Relaxed crystal structures

NaTiSb (P4/nmm), relaxed in r2SCAN:
{"group": "P4/nmm", "origin": 2, "cell": {"a": 4.35, "c": 7.907}, "sites": [["Ti", "2a", 0.75, 0.25, 0], ["Sb", "2c", 0.25, 0.25, 0.233], ["Na", "2c", 0.25, 0.25, 0.6432]]}

Na3TiSb2 (Ibam), relaxed in r2SCAN:
{"group": "Ibam", "cell": {"a": 14.851, "b": 7.165, "c": 6.509}, "sites": [["Ti", "4a", 0, 0, 0.25], ["Na", "4b", 0.5, 0, 0.25], ["Na", "8j", 0.32, 0.281, 0], ["Sb", "8j", 0.1105, 0.2105, 0]]}

Na5Ti2Sb4 (C2), relaxed in r2SCAN:
{"group": "C2", "cell": {"a": 16.038, "b": 6.525, "c": 6.766, "beta": 114.2}, "sites": [["Na", "2a", 0, 0, 0], ["Na", "4c", 0.1624, 0.2951, 0.9394], ["Na", "4c", 0.178, 0.7504, 0.387], ["Ti", "2b", 0, 0.017, 0.5], ["Ti", "2b", 0, 0.5421, 0.5], ["Sb", "4c", 0.1056, 0.2793, 0.39], ["Sb", "4c", 0.1197, 0.7778, 0.8196]]}

Na2TiO2 (P-3m1), relaxed in r2SCAN:
{"group": "P-3m1", "cell": {"a": 3.055, "c": 8.629}, "sites": [["Ti", "1a", 0, 0, 0], ["O", "2d", "1/3", "2/3", 0.129], ["Na", "2d", "1/3", "2/3", 0.6884]]}

Na4Ti3O6 (R-3m), relaxed in r2SCAN:
{"group": "R-3m", "cell": {"a": 3.025, "c": 58.369}, "sites": [["Ti", "3a", 0, 0, 0], ["Ti", "6c", 0, 0, 0.7592], ["Na", "6c", 0, 0, 0.3796], ["Na", "6c", 0, 0, 0.139], ["O", "6c", 0, 0, 0.6858], ["O", "6c", 0, 0, 0.0734], ["O", "6c", 0, 0, 0.4451]]}
